Relaxed structures: amorphous SiO2/HfO2 with an oxide layer of 75% Ag and 25% Eu

Each slab has the added oxide between SiO2 below and HfO2 above. Learned potentials melted, quenched and relaxed it. DFT then relaxed only its middle, for up to 12 steps.

A slab (Ag6Eu2Hf24O102Si24), relaxed in r2SCAN:
158
Lattice="10.5 0 0 0 10.5 0 0 0 29" pbc="T T F"
O 1.396 0.926 5.469
O 4.021 1.155 5.511
O 2.792 8.955 5.516
O 6.609 2.054 5.664
O 0.823 3.657 5.774
Si 2.76 0.124 5.929
O 9.337 1.757 5.916
O 4.731 3.863 6.039
O 4.261 6.503 5.966
Si 0.438 2.083 6.159
Si 5.057 2.26 6.197
Si 2.963 7.455 6.346
O 1.676 6.366 6.363
O 9.622 5.495 6.575
Si 7.914 2.068 6.669
Si 0.707 5.04 6.713
Si 5.08 5.308 6.764
O 6.716 5.609 6.777
Si 8.201 5.135 7.346
O 8.079 3.522 7.373
O 2.84 0.066 7.548
O 0.707 1.94 7.741
O 5.08 1.998 7.81
O 3.342 8.028 7.824
O 7.493 1.018 7.86
O 5.368 9.921 8.123
O 1.086 4.467 8.225
O 4.499 5.243 8.293
Si 3.788 9.513 8.317
Si 6.01 0.874 8.539
O 8.447 5.785 8.803
Si 0.792 3.009 8.944
O 6.044 6.486 9.69
O 9.919 2.73 9.752
Si 4.568 5.794 9.771
Si 7.645 6.67 9.944
O 8.221 8.194 9.89
O 2.032 2.719 10.036
O 3.712 9.474 9.984
O 5.906 1.154 10.081
O 3.64 6.963 10.421
O 8.996 0.23 10.459
O 4.012 4.456 10.481
O 0.293 8.871 10.47
Ag 1.555 0.285 10.565
Ag 0.837 6.882 10.82
Si 9.245 9.143 10.774
Si 9.288 1.78 10.913
Si 2.562 3.973 11.065
O 1.344 4.936 11.184
Si 4.02 8.35 11.168
O 7.866 2.403 11.29
Si 6.461 1.633 11.522
O 7.617 6.268 11.536
O 5.489 8.027 11.902
O 5.528 2.778 12.121
O 10.286 1.77 12.181
O 6.452 0.347 12.428
O 3.062 8.783 12.385
O 8.84 8.815 12.371
O 5.265 5.409 12.533
Si 6.311 6.657 12.451
O 3.142 3.565 12.598
Si 4.745 3.887 12.921
O 2.313 0.728 13.223
O 0.663 9.214 13.413
Si 2.206 9.639 13.467
Si 9.765 8.461 13.71
Hf 0.841 2.012 13.788
O 10.021 6.921 14.035
O 6.763 7 13.961
Eu 6.81 9.529 13.999
O 8.458 4.456 14.268
O 0.846 3.829 14.422
O 5.109 3.809 14.525
O 8.926 9.21 14.904
O 2.692 9.255 14.977
Ag 3.051 4.838 15.102
Hf 10.095 5.247 15.139
O 7.427 0.96 15.172
Hf 6.92 5.21 15.212
O 10.466 1.16 15.296
O 5.173 9.953 15.454
O 1.416 6.067 16.019
Si 3.671 10.061 16.019
O 3.397 1.158 16.072
Eu 5.603 1.895 16.087
Hf 8.902 0.347 16.323
Ag 0.942 8.272 16.308
O 8.446 5.777 16.421
O 5.547 6.24 16.444
O 6.797 3.729 16.687
Ag 6.416 8.197 16.93
Ag 1.411 1.66 17.007
O 10.378 4.3 17.222
O 3.477 9.347 17.467
O 10.06 9.58 17.537
O 7.177 10.166 17.491
O 3.376 4.131 17.642
O 8.884 1.933 17.759
Hf 8.416 4.162 17.798
Hf 1.447 5.458 17.933
Hf 4.867 5.566 18.162
O 3.179 6.706 18.391
O 5.315 1.799 18.46
O 0.301 6.874 18.605
O 7.085 5.485 18.776
Hf 6.577 0.463 19.144
O 1.387 1.933 19.195
Hf 3.484 8.512 19.218
Hf 10.137 8.57 19.197
Hf 3.268 3.042 19.32
O 5.452 7.232 19.431
Hf 9.925 1.88 19.533
O 8.836 3.596 19.711
O 1.839 4.427 19.718
O 8.285 7.714 19.666
O 1.613 9.184 19.732
O 8.731 0.024 19.772
O 4.844 4.291 19.767
Si 6.996 6.773 19.755
O 5.082 9.797 19.752
O 10.352 0.784 21.348
O 3.36 6.033 21.349
O 6.854 6.035 21.349
O 10.356 6.035 21.348
O 3.362 0.784 21.35
O 6.851 0.785 21.351
O 3.358 3.503 21.539
O 6.86 3.505 21.541
O 10.356 3.504 21.537
O 3.355 8.755 21.548
O 6.85 8.754 21.55
O 10.352 8.755 21.551
Hf 1.608 4.618 21.826
Hf 5.108 4.621 21.826
Hf 8.607 4.619 21.827
Hf 1.603 9.866 21.832
Hf 5.103 9.871 21.837
Hf 8.6 9.867 21.834
Hf 3.356 2.032 22.933
Hf 6.856 2.033 22.935
Hf 10.354 2.032 22.931
Hf 3.354 7.279 22.937
Hf 6.85 7.279 22.939
Hf 10.352 7.278 22.938
O 1.604 0.732 23.304
O 5.104 0.736 23.314
O 8.601 0.733 23.307
O 1.603 5.979 23.304
O 5.105 5.981 23.308
O 8.604 5.981 23.306
O 1.605 3.174 23.351
O 5.106 3.179 23.352
O 8.608 3.177 23.357
O 1.604 8.422 23.36
O 5.101 8.426 23.366
O 8.6 8.423 23.362

A slab (Ag6Eu2Hf24O102Si24), relaxed in r2SCAN:
158
Lattice="10.5 0 0 0 10.5 0 0 0 29" pbc="T T F"
O 1.267 0.123 5.356
O 2.345 2.781 5.527
O 0.49 7.967 5.46
O 6.557 0.323 5.55
O 9.202 10.196 5.596
O 3.813 0.568 5.668
O 9.549 5.747 5.848
Si 0.176 9.542 5.928
Si 2.338 1.19 5.985
O 1.743 5.409 6.013
O 5.148 8.707 5.957
O 7.135 4.186 6.174
O 4.388 4.452 6.241
Si 0.481 6.482 6.246
Si 5.132 10.328 6.213
O 7.004 6.656 6.269
Si 2.765 4.144 6.383
Si 8.097 5.47 6.549
Si 7.849 10.387 6.481
Si 6.256 7.944 6.888
Si 5.749 4.013 7.064
O 7.51 8.94 7.152
O 0.181 9.492 7.542
O 1.971 1.234 7.569
O 5.652 2.505 7.618
O 7.8 0.941 7.742
O 5.297 0.058 7.838
O 0.517 6.892 7.82
O 2.685 3.723 7.953
O 8.501 5.274 8.124
O 5.387 7.601 8.218
Si 6.307 1.23 8.39
O 5.978 4.854 8.455
Si 0.326 8.301 8.61
Si 2.272 2.344 8.698
Si 7.371 5.084 9.271
O 0.827 2.367 9.49
O 1.666 8.57 9.561
O 9.624 8.296 9.692
O 3.407 2.066 9.786
Si 5.758 7.402 9.781
O 6.244 1.3 9.995
O 7.072 6.455 10.076
O 7.809 3.877 10.217
O 6.187 8.817 10.437
O 4.491 6.721 10.477
O 0.18 4.415 10.939
Si 0.417 2.825 10.989
Si 1.983 9.07 11.081
O 2.69 10.497 11.139
Si 3.046 1.546 11.281
O 2.187 5.827 11.274
Si 9.767 8.288 11.318
Si 5.99 1.378 11.598
O 9.476 2.385 11.632
Si 8.159 3.429 11.753
Si 3.523 6.601 11.764
O 10.206 6.811 11.814
O 0.521 9.237 11.829
O 1.734 2.333 11.881
Si 0.746 5.55 11.925
O 8.433 8.883 11.944
Si 6.803 8.975 11.942
O 2.905 8.118 12.008
O 4.449 1.705 12.064
O 6.903 2.516 12.235
O 6.393 0.002 12.353
O 8.163 4.665 12.753
O 6.218 7.923 12.949
O 4.204 5.856 12.99
O 0.862 5.07 13.47
Eu 6.41 5.921 13.707
Ag 10.038 3.486 14.39
Ag 9.719 6.182 14.399
Ag 5.204 0.038 14.548
O 3.457 9.202 14.825
Ag 2.76 5.522 14.881
Hf 1.436 9.085 15.019
Ag 9.201 0.121 15.182
O 7.83 6.694 15.237
O 8.616 2.178 15.273
O 9.942 8.583 15.299
O 5.096 6.402 15.561
O 2.017 7.566 16.097
O 6.34 1.111 16.17
O 6.634 3.833 16.161
Si 7.368 2.389 16.275
Hf 4.23 8.094 16.346
O 1.245 10.452 16.259
Hf 8.687 7.629 16.734
O 5.884 8.996 16.907
Hf 5.859 5.404 17.181
O 1.801 5.218 17.482
O 10.127 6.676 17.692
O 2.252 1.977 17.808
O 7.848 1.996 17.837
O 7.453 6.298 17.846
O 4.053 6.554 17.822
Hf 6.742 0.023 17.896
O 8.403 9.324 17.883
O 3.113 9.046 17.963
Hf 1.652 7.188 18.053
Hf 1.564 0.173 18.285
Hf 1.616 3.637 18.533
O 0.541 8.824 18.712
O 5.229 4.499 18.812
O 10.201 3.641 19.005
O 5.239 0.158 19.119
O 10.329 0.768 19.185
Eu 8.948 5.621 19.427
Ag 4.856 2.396 19.531
Hf 8.879 2.217 19.581
Hf 9.381 9.356 19.73
Hf 4.194 5.887 19.828
Hf 4.065 9.223 19.786
O 2.562 0.181 20.033
O 7.873 0.384 19.962
O 2.694 4.196 20.044
O 2.497 7.272 19.953
O 5.128 7.579 19.961
O 7.782 3.837 20.061
O 8.456 7.645 20.105
O 0.789 2.222 21.636
O 6.035 2.228 21.641
O 0.781 5.726 21.639
O 6.033 5.722 21.626
O 0.782 9.216 21.641
O 6.036 9.217 21.634
O 3.313 2.22 21.834
O 8.562 2.224 21.829
O 3.307 5.722 21.828
O 8.56 5.724 21.838
O 3.31 9.22 21.829
O 8.561 9.225 21.842
Hf 2.198 0.47 22.12
Hf 7.449 0.474 22.125
Hf 2.197 3.971 22.119
Hf 7.446 3.975 22.119
Hf 2.192 7.471 22.123
Hf 7.448 7.473 22.119
Hf 4.781 2.221 23.224
Hf 10.033 2.224 23.218
Hf 4.783 5.721 23.211
Hf 10.031 5.723 23.227
Hf 4.782 9.219 23.216
Hf 10.033 9.223 23.228
O 0.826 0.473 23.591
O 3.635 0.469 23.647
O 6.075 0.471 23.592
O 0.826 3.975 23.591
O 3.635 3.973 23.645
O 6.075 3.978 23.591
O 8.884 3.972 23.648
O 0.825 7.474 23.601
O 3.634 7.471 23.643
O 6.074 7.468 23.587
O 8.886 0.48 23.653
O 8.883 7.474 23.653

A slab (Ag6Eu2Hf24O102Si24), relaxed in r2SCAN:
158
Lattice="10.5 0 0 0 10.5 0 0 0 29" pbc="T T F"
O 7.506 3.908 5.329
O 5.923 6.235 5.519
O 10.264 2.8 5.606
Si 8.931 3.667 6.115
Si 6.281 4.722 6.09
O 3.517 6.931 6.147
O 1.143 0.468 6.236
O 2.437 2.69 6.243
O 4.933 3.802 6.162
O 5.306 8.948 6.16
O 9.44 5.187 6.425
Si 5.055 7.336 6.384
O 4.754 1.205 6.454
Si 0.943 2.064 6.522
O 1.452 8.335 6.643
Si 3.985 2.627 6.791
O 1.377 5.684 6.967
Si 4.836 10.209 7.119
Si 2.263 7.018 7.151
Si 1.723 9.815 7.221
O 8.547 2.899 7.498
O 3.308 9.922 7.546
O 6.855 5.044 7.579
Si 10.419 5.594 7.646
O 5.298 7.05 7.971
O 0.447 2.175 8.091
O 3.798 2.827 8.396
O 10.167 6.987 8.423
O 5.816 10.239 8.425
Si 6.586 6.3 8.564
O 7.691 7.498 8.629
O 1.031 9.946 8.643
Si 9.658 3 8.676
O 2.628 7.058 8.731
O 10.247 4.505 8.828
Si 9.07 7.572 9.411
Si 6.27 0.598 9.747
O 5.853 2.178 9.733
O 9.373 9.066 9.747
O 7.883 0.542 9.825
Si 4.522 3.105 9.803
O 4.585 4.717 9.938
O 6.953 5.557 10.025
O 9.216 2.569 10.16
Si 1.236 10.094 10.247
Si 2.738 7.347 10.301
O 2.273 0.757 10.672
O 1.887 8.659 10.727
O 9.011 6.856 10.847
O 4.323 7.214 10.777
Si 8.895 10.207 10.768
O 10.428 0.187 11.087
O 3.671 2.743 11.126
O 1.032 3.19 11.051
O 2.389 5.919 11.095
O 5.744 10.407 11.111
Si 4.055 5.611 11.217
Si 7.968 5.702 11.287
Si 2.234 2.16 11.487
Si 9.96 3.178 11.468
O 9.114 4.549 11.702
O 8.12 9.889 12.166
O 4.591 5.02 12.58
O 7.211 6.001 12.639
Si 6.509 10.268 12.564
O 9.916 2.473 12.937
Ag 10.463 6.035 12.925
O 2.027 2.051 13.1
O 0.309 8.051 13.258
O 5.837 9.015 13.303
Ag 2.339 7.699 13.421
O 6.48 1.069 13.458
Si 0.655 2.203 14.013
Hf 5.888 5.569 14.025
O 4.229 7.107 14.16
Si 5.341 8.229 14.632
O 6.79 3.974 14.724
Eu 9.891 9.401 14.665
O 0.462 0.84 14.799
Ag 8.951 4.339 14.767
O 0.713 3.476 15.06
O 6.475 7.157 15.087
Eu 6.123 1.944 15.444
Ag 2.804 1.219 15.518
O 4.702 9.237 15.724
O 8.003 9.468 15.796
O 4.21 2.933 15.892
Ag 2.13 6.806 15.876
O 0.85 8.623 16.144
Hf 0.984 3.833 17.082
O 2.636 5.241 17.344
O 10.066 5.234 17.283
Ag 8.166 3.979 17.384
O 5.731 5.422 17.363
O 2.745 0.079 17.547
O 6.186 0.246 17.473
O 6.274 2.86 17.529
Hf 4.453 3.851 17.667
Hf 7.782 9.254 17.679
Hf 4.518 9.431 17.708
O 10.425 2.393 17.841
Hf 1.15 9.222 17.935
O 9.734 10.021 17.851
O 2.494 2.878 18.03
O 8.289 7.391 18.279
O 3.087 8.086 18.25
O 5.949 8.229 18.364
Hf 6.347 6.352 18.923
Hf 9.712 6.191 19.017
O 0.725 7.572 18.995
Hf 9.607 1.133 19.117
Hf 6.348 1.51 19.106
Hf 2.549 6.331 19.072
Hf 2.889 1.329 19.173
O 8.097 2.384 19.302
O 4.564 2.539 19.297
O 4.395 5.435 19.515
O 7.858 10.382 19.534
O 4.461 10.486 19.541
O 1.06 0.218 19.57
O 0.977 5.078 19.562
O 7.951 5.247 19.592
O 2.712 1.158 21.211
O 6.213 1.162 21.211
O 9.713 1.157 21.212
O 2.711 6.406 21.195
O 6.209 6.41 21.194
O 9.715 6.406 21.198
O 2.712 3.876 21.395
O 6.214 3.881 21.398
O 9.716 3.876 21.393
O 2.711 9.131 21.402
O 6.213 9.134 21.405
O 9.711 9.13 21.402
Hf 0.964 4.993 21.677
Hf 4.462 4.992 21.676
Hf 7.966 4.992 21.674
Hf 0.962 10.245 21.694
Hf 4.462 10.245 21.693
Hf 7.963 10.246 21.695
Hf 2.713 2.408 22.793
Hf 6.214 2.41 22.793
Hf 9.715 2.41 22.792
Hf 2.711 7.652 22.784
Hf 6.212 7.652 22.784
Hf 9.712 7.654 22.785
O 7.961 6.358 23.148
O 0.966 1.111 23.169
O 4.464 1.111 23.168
O 7.964 1.113 23.17
O 0.963 3.555 23.211
O 4.462 3.553 23.209
O 7.966 3.555 23.207
O 0.965 6.356 23.153
O 4.461 6.355 23.152
O 0.96 8.798 23.215
O 4.46 8.796 23.213
O 7.963 8.798 23.217

A slab (Ag6Eu2Hf24O102Si24), relaxed in r2SCAN:
158
Lattice="10.5 0 0 0 10.5 0 0 0 29" pbc="T T F"
O 0.204 5.249 5.369
O 2.096 7.242 5.502
O 9.776 2.42 5.623
O 10 7.893 5.724
O 7.37 8.236 5.707
O 7.091 1.838 5.769
O 4.869 7.239 5.838
O 8.949 10.359 5.833
Si 0.604 6.722 5.989
Si 10.411 3.842 6.206
Si 8.625 1.405 6.255
Si 3.409 7.758 6.347
Si 8.78 8.806 6.306
O 4.255 3.054 6.374
O 3.461 9.398 6.371
Si 6.324 7.329 6.56
Si 5.748 2.313 6.657
O 7.015 5.874 6.749
O 1.421 3.504 6.788
O 9.135 4.276 7.118
O 5.224 0.851 7.178
Si 2.862 2.906 7.295
Si 3.783 0.12 7.402
O 2.651 1.291 7.365
O 6.499 3.457 7.529
Si 7.624 4.631 7.573
O 0.657 6.54 7.607
O 3.221 7.095 7.825
O 8.755 1.414 7.898
O 6.136 8.044 8.023
O 8.639 8.682 7.954
Si 1.826 6.92 8.648
O 3.176 3.6 8.754
Si 7.291 8.768 8.913
O 3.758 9.966 8.863
O 7.843 4.937 9.136
O 7.026 10.352 9.161
Si 8.059 1.096 9.354
O 1.643 8.411 9.372
O 5.496 4.366 9.807
O 1.616 5.88 9.843
O 7.289 2.407 9.879
Si 2.837 9.339 10.033
Si 4.058 3.746 10.092
Si 7.017 3.99 10.145
O 7.69 7.988 10.243
Ag 9.922 8.533 10.531
O 9.102 0.684 10.554
O 4.197 2.268 10.713
O 2.15 10.374 11.114
O 3.449 4.761 11.184
O 3.736 8.642 11.248
Si 1.94 5.333 11.35
O 1.02 4.054 11.746
O 7.357 4.274 11.692
Si 9.287 1.013 12.171
Ag 7.132 8.183 12.204
O 0.252 1.636 12.346
Si 4.231 1.991 12.318
Si 3.216 9.845 12.309
O 1.878 6.517 12.431
O 4.431 0.399 12.495
O 8.109 1.987 12.703
O 2.79 2.422 12.911
O 5.536 2.733 12.914
Si 1.204 2.853 12.872
Si 7.085 3.221 12.928
O 9.148 10.102 12.984
Ag 8.395 6.173 13.743
Ag 3.55 6.403 13.812
O 2.596 9.563 13.753
Ag 0.681 6.187 14.122
O 7.36 4.076 14.248
O 7.217 8.685 14.215
O 0.743 3.296 14.316
Si 8.562 9.613 14.468
O 5.187 6.279 15.079
O 9.6 8.575 15.177
O 4.8 9.45 15.167
Si 3.264 9.884 15.277
O 8.305 0.391 15.404
O 3.035 0.938 15.714
O 9.992 5.691 15.737
O 4.537 3.654 15.811
Hf 5.938 7.992 15.838
Hf 6.253 4.652 15.905
O 7.405 6.411 16.144
Eu 10.054 3.423 16.165
O 2.503 8.884 16.294
Ag 0.64 10.095 16.48
O 7.825 3.253 16.738
Hf 9.2 7.238 16.663
Hf 3.23 2.635 16.756
O 7.398 8.884 17.097
O 1.586 3.674 17.215
O 10.138 1.288 17.33
Hf 8.018 0.412 17.422
O 6.195 0.996 17.691
O 0.397 7.811 17.672
O 5.057 7.822 17.71
O 6.127 4.69 17.91
O 9.677 4.444 18.361
Eu 2.835 8.352 18.402
O 3.977 2.681 18.578
Hf 7.829 3.646 18.653
O 8.472 7.184 18.715
O 3.589 10.328 18.752
O 3.051 5.317 18.921
O 9.041 9.858 18.918
Hf 6.589 7.997 18.983
O 8.495 1.856 19.105
Hf 1.112 4.544 19.056
Hf 5.043 0.959 19.281
Hf 10.325 0.993 19.352
Hf 4.799 4.583 19.402
Hf 10.094 8.118 19.453
O 0.947 2.695 19.841
O 0.924 9.73 19.823
O 6.162 2.948 19.89
O 6.011 6.27 19.898
O 0.796 6.414 19.877
O 6.214 9.752 19.851
O 4.861 1.035 21.502
O 10.112 1.036 21.501
O 4.861 4.535 21.504
O 10.111 4.534 21.499
O 4.861 8.034 21.5
O 10.11 8.041 21.5
O 2.14 1.039 21.695
O 7.39 1.033 21.701
O 2.139 4.538 21.697
O 7.387 4.532 21.697
O 2.139 8.04 21.693
O 7.389 8.036 21.699
Hf 1.025 2.788 21.984
Hf 6.274 2.782 21.987
Hf 1.025 6.29 21.981
Hf 6.275 6.284 21.986
Hf 1.022 9.79 21.982
Hf 6.274 9.785 21.987
Hf 3.608 1.036 23.087
Hf 8.862 1.034 23.089
Hf 3.611 4.537 23.089
Hf 8.862 4.533 23.084
Hf 3.608 8.038 23.084
Hf 8.861 8.037 23.087
O 2.463 2.789 23.513
O 4.905 2.785 23.461
O 7.715 2.785 23.514
O 10.156 2.788 23.457
O 2.465 6.29 23.508
O 4.907 6.289 23.46
O 7.717 6.284 23.509
O 10.157 6.289 23.454
O 2.458 9.789 23.512
O 4.899 9.785 23.454
O 7.71 9.785 23.52
O 10.153 9.79 23.456

A slab (Ag6Eu2Hf24O102Si24), relaxed in r2SCAN:
158
Lattice="10.5 0 0 0 10.5 0 0 0 29" pbc="T T F"
O 5.003 0.852 5.447
O 7.592 0.254 5.457
O 8.409 8.034 5.462
O 2.281 0.068 5.733
O 10.147 10.115 5.683
O 7.334 5.437 5.834
O 4.732 4.597 5.897
O 6.743 2.852 6.003
Si 8.635 9.6 5.984
Si 6.46 1.243 6.117
Si 3.574 0.929 6.245
O 3.147 2.494 6.2
O 2.041 4.934 6.17
O 9.927 5.965 6.267
Si 8.407 6.592 6.293
Si 6.264 4.363 6.452
Si 3.355 4.049 6.585
Si 0.918 10.482 6.631
Si 0.693 5.272 7.038
O 0.814 1.424 7.354
O 8.428 9.501 7.594
O 3.861 0.274 7.721
O 6.341 0.931 7.71
O 0.218 3.897 7.703
O 7.872 6.981 7.785
O 0.94 9.397 7.835
O 5.873 8.886 7.901
O 6.105 4.55 8.084
O 3.555 4.084 8.211
O 1.153 6.205 8.266
Si 7.405 8.448 8.289
Si 0.314 2.493 8.444
Si 5.293 10.36 8.362
O 9.287 2.164 8.837
Si 4.897 4.13 9.124
Si 0.611 9.339 9.436
O 1.263 2.558 9.732
O 5.382 2.673 9.675
Si 0.822 6.544 9.784
O 10.432 7.897 9.778
O 5.324 0.107 9.944
Ag 8.137 5.525 9.913
O 7.325 8.598 9.887
O 9.98 10.4 9.886
Si 9.108 1.254 10.203
O 2.055 9.343 10.211
O 2.27 6.768 10.448
O 4.523 8.148 10.374
O 4.778 4.991 10.495
O 10.389 5.412 10.518
O 7.554 1.25 10.59
Si 5.902 1.478 10.666
Si 2.984 8.168 10.884
Si 6.089 8.229 10.913
O 6.541 6.665 11.143
Si 1.077 2.344 11.355
O 9.966 1.861 11.47
Si 5.566 5.532 11.845
O 2.168 1.389 11.927
O 1.084 3.777 12.129
O 5.412 1.619 12.164
Si 0.116 5.048 12.151
O 6.114 9.049 12.262
O 6.659 4.503 12.473
O 2.916 8.19 12.517
O 0.805 6.371 12.705
O 9.19 4.743 12.804
O 4.726 6.236 13.009
Si 1.657 7.559 13.44
Ag 10.149 0.442 13.583
Eu 3.554 1.754 13.633
O 0.646 8.775 13.623
Ag 7.093 1.219 13.677
Si 7.794 4.801 13.665
Hf 5.235 8.701 14.041
Ag 9.066 8.24 14.121
O 3.517 3.852 14.162
O 7.649 6.218 14.414
O 4.307 10.26 14.648
O 1.47 1.29 14.713
O 7.676 3.503 14.654
O 2.355 6.779 14.686
Hf 4.125 5.469 14.937
O 6.981 8.898 14.944
O 5.053 7.309 15.417
O 5.526 2.084 15.468
O 0.551 4.141 15.678
Ag 8.296 10.421 15.748
Ag 1.072 9.569 15.823
Si 6.528 3.294 15.88
O 5.8 4.773 15.891
O 10.393 7.334 16.036
Hf 0.761 2.288 16.219
Hf 1.212 5.85 16.308
Hf 6.911 7.079 16.277
O 9.457 1.425 16.601
O 3.212 5.534 16.834
Eu 4.307 0.515 16.875
O 2.578 2.09 17.155
O 2.844 9.392 17.165
O 7.285 2.914 17.255
O 8.226 5.93 17.318
O 8.044 8.592 17.275
Hf 9.739 7.38 17.959
O 0.66 6.023 18.148
O 5.846 6.89 18.061
O 5.726 10.092 18.225
Hf 8.728 2.251 18.443
O 0.263 2.551 18.4
O 0.329 8.916 18.573
Hf 4.05 5.727 18.665
O 5.555 4.55 19.032
Hf 2.213 9.117 18.979
Hf 7.252 9.324 19.006
Hf 2.098 2.385 19.084
Hf 7.224 5.515 19.052
O 2.905 0.526 19.443
O 8.344 0.482 19.358
O 3.029 4.064 19.443
O 8.472 3.964 19.493
O 8.276 7.429 19.544
O 3.27 7.458 19.465
O 1.856 2.239 21.145
O 1.853 5.743 21.149
O 1.851 9.234 21.145
O 7.104 2.242 21.156
O 7.1 5.745 21.162
O 7.099 9.238 21.158
O 4.384 2.238 21.346
O 4.383 5.739 21.343
O 9.631 2.24 21.351
O 9.629 5.74 21.35
O 4.38 9.236 21.352
O 9.627 9.236 21.354
Hf 3.271 0.487 21.628
Hf 8.519 0.488 21.64
Hf 3.269 3.988 21.628
Hf 8.517 3.989 21.643
Hf 3.266 7.486 21.631
Hf 8.513 7.488 21.645
Hf 0.609 2.236 22.734
Hf 5.854 2.237 22.74
Hf 0.604 5.737 22.736
Hf 5.848 5.737 22.743
Hf 0.607 9.234 22.735
Hf 5.852 9.236 22.743
O 1.902 0.484 23.099
O 7.149 0.49 23.111
O 1.902 3.983 23.102
O 7.149 3.985 23.117
O 1.902 7.49 23.109
O 7.149 7.492 23.123
O 4.707 0.489 23.162
O 9.962 0.488 23.163
O 4.706 3.99 23.16
O 9.961 3.99 23.165
O 4.705 7.484 23.162
O 9.96 7.485 23.167

A slab (Ag6Eu2Hf24O102Si24), relaxed in r2SCAN:
158
Lattice="10.5 0 0 0 10.5 0 0 0 29" pbc="T T F"
O 1.678 7.81 5.316
O 2.26 10.498 5.549
O 1.025 2.388 5.759
O 1.518 5.007 5.814
O 9.948 6.637 5.781
O 4.038 8.484 5.968
O 7.526 5.428 6.087
Si 1.042 6.544 6.098
Si 2.509 8.99 6.074
Si 2.102 1.363 6.424
O 3.497 2.172 6.414
O 5.216 6.1 6.449
O 5.747 3.474 6.489
Si 0.705 3.779 6.534
O 9.637 4.157 6.507
O 5.687 0.768 6.574
Si 9.001 5.64 6.636
Si 6.244 4.941 6.935
Si 4.978 2.168 7.029
Si 4.938 7.596 6.977
O 6.199 8.6 7.249
O 2.074 9.091 7.627
O 1.365 6.654 7.697
Si 6.011 10.142 7.715
O 1.629 1.094 7.973
O 0.963 3.523 8.136
O 8.922 6.267 8.128
O 4.189 7.248 8.345
O 7.383 0.137 8.383
O 9.574 1.588 8.432
O 6.573 4.87 8.542
Si 1.471 7.997 8.622
O 4.911 2.234 8.672
O 4.709 10.22 8.741
Si 0.591 2.062 8.776
O 10.448 8.305 9.049
Si 8.236 1.189 9.251
Si 9.476 7.057 9.412
O 7.436 2.539 9.563
Si 4.638 1.002 9.761
Si 6.938 4.032 9.898
Si 3.908 7.403 9.926
O 2.337 7.831 9.974
O 8.256 7.623 10.33
O 0.636 2.171 10.381
O 10.35 6.016 10.351
O 8.739 0.33 10.499
O 3.205 1.272 10.505
O 4.168 6.011 10.645
O 8.188 4.702 10.662
O 4.768 8.491 10.769
O 5.653 0.818 11.007
O 5.778 4.027 11.007
O 3.258 3.779 11.412
Si 9.485 5.19 11.45
Si 4.498 4.805 11.658
Si 3.143 2.237 11.813
Si 0.329 2.402 11.95
Si 8.136 7.731 11.952
Si 8.707 0.249 12.088
O 10.25 3.933 12.136
Si 5.141 8.306 12.337
O 6.6 7.564 12.413
O 8.769 9.152 12.44
O 8.989 6.396 12.511
O 9.9 1.243 12.589
Si 5.739 0.818 12.748
O 7.401 0.978 12.665
O 1.766 2.155 12.678
O 4.342 1.819 12.849
O 3.915 7.644 13.126
O 5.337 9.736 13.097
O 4.649 5.179 13.2
Ag 1.774 8.505 13.227
O 5.878 1.093 14.474
O 0.363 9.459 14.566
Ag 7.826 2.337 14.676
Ag 9.709 6.176 14.74
Hf 3.852 6.348 14.782
O 1.941 6.726 14.957
Eu 4.1 2.343 15.238
O 9.463 3.874 15.152
O 7.602 9.238 15.153
Ag 2.214 10.158 15.393
O 3.624 4.495 15.511
Hf 5.781 9.802 15.598
O 4.998 7.812 15.85
Hf 9.421 9.481 15.865
O 9.363 1.105 16.023
Ag 7.798 4.679 16.152
O 2.058 2.274 16.34
O 3.992 0.312 16.413
Hf 0.16 2.912 16.436
O 9.776 7.477 16.628
Hf 1.224 6.886 16.863
O 1.047 4.751 17.032
O 1.961 8.684 17.218
O 6.537 0.13 17.254
O 6.215 5.412 17.27
O 3.242 6.337 17.311
O 4.452 2.842 17.428
Hf 3.042 4.299 17.495
Hf 8.396 1.196 17.933
Hf 5.122 6.995 17.896
O 9.302 9.762 17.862
O 9.951 2.425 18.148
Hf 3.129 1.334 18.19
O 7.266 2.795 18.36
O 6.772 8.086 18.456
O 2.36 3.008 18.864
Eu 9.085 7.821 18.944
O 4.254 8.552 18.925
Hf 6.491 4.435 19.046
O 1.69 0.17 19.064
O 0.857 7.258 19.078
Hf 6.012 9.842 19.077
Hf 2.248 8.773 19.159
O 4.718 5.569 19.381
O 4.489 0.632 19.5
O 7.722 0.302 19.613
O 7.919 5.705 19.555
Ag 0.511 3.595 19.753
O 2.664 4.369 21.18
O 6.166 4.369 21.182
O 9.666 4.37 21.184
O 2.666 9.619 21.169
O 6.163 9.621 21.17
O 9.666 9.624 21.168
O 2.665 1.645 21.364
O 6.165 1.645 21.368
O 9.665 1.65 21.366
O 2.666 6.893 21.375
O 6.166 6.893 21.373
O 9.666 6.896 21.364
Hf 4.414 0.529 21.65
Hf 0.914 0.53 21.651
Hf 7.915 0.532 21.651
Hf 0.914 5.778 21.664
Hf 4.415 5.779 21.666
Hf 7.916 5.778 21.666
Hf 2.665 3.111 22.76
Hf 6.165 3.111 22.762
Hf 9.666 3.112 22.764
Hf 2.666 8.367 22.756
Hf 6.166 8.368 22.756
Hf 9.666 8.366 22.751
O 0.916 4.404 23.136
O 4.414 4.404 23.135
O 7.914 4.404 23.138
O 0.914 9.657 23.122
O 4.413 9.658 23.123
O 7.912 9.657 23.119
O 0.915 1.962 23.182
O 4.413 1.962 23.18
O 7.915 1.962 23.184
O 0.911 7.217 23.186
O 4.416 7.217 23.189
O 7.919 7.218 23.186
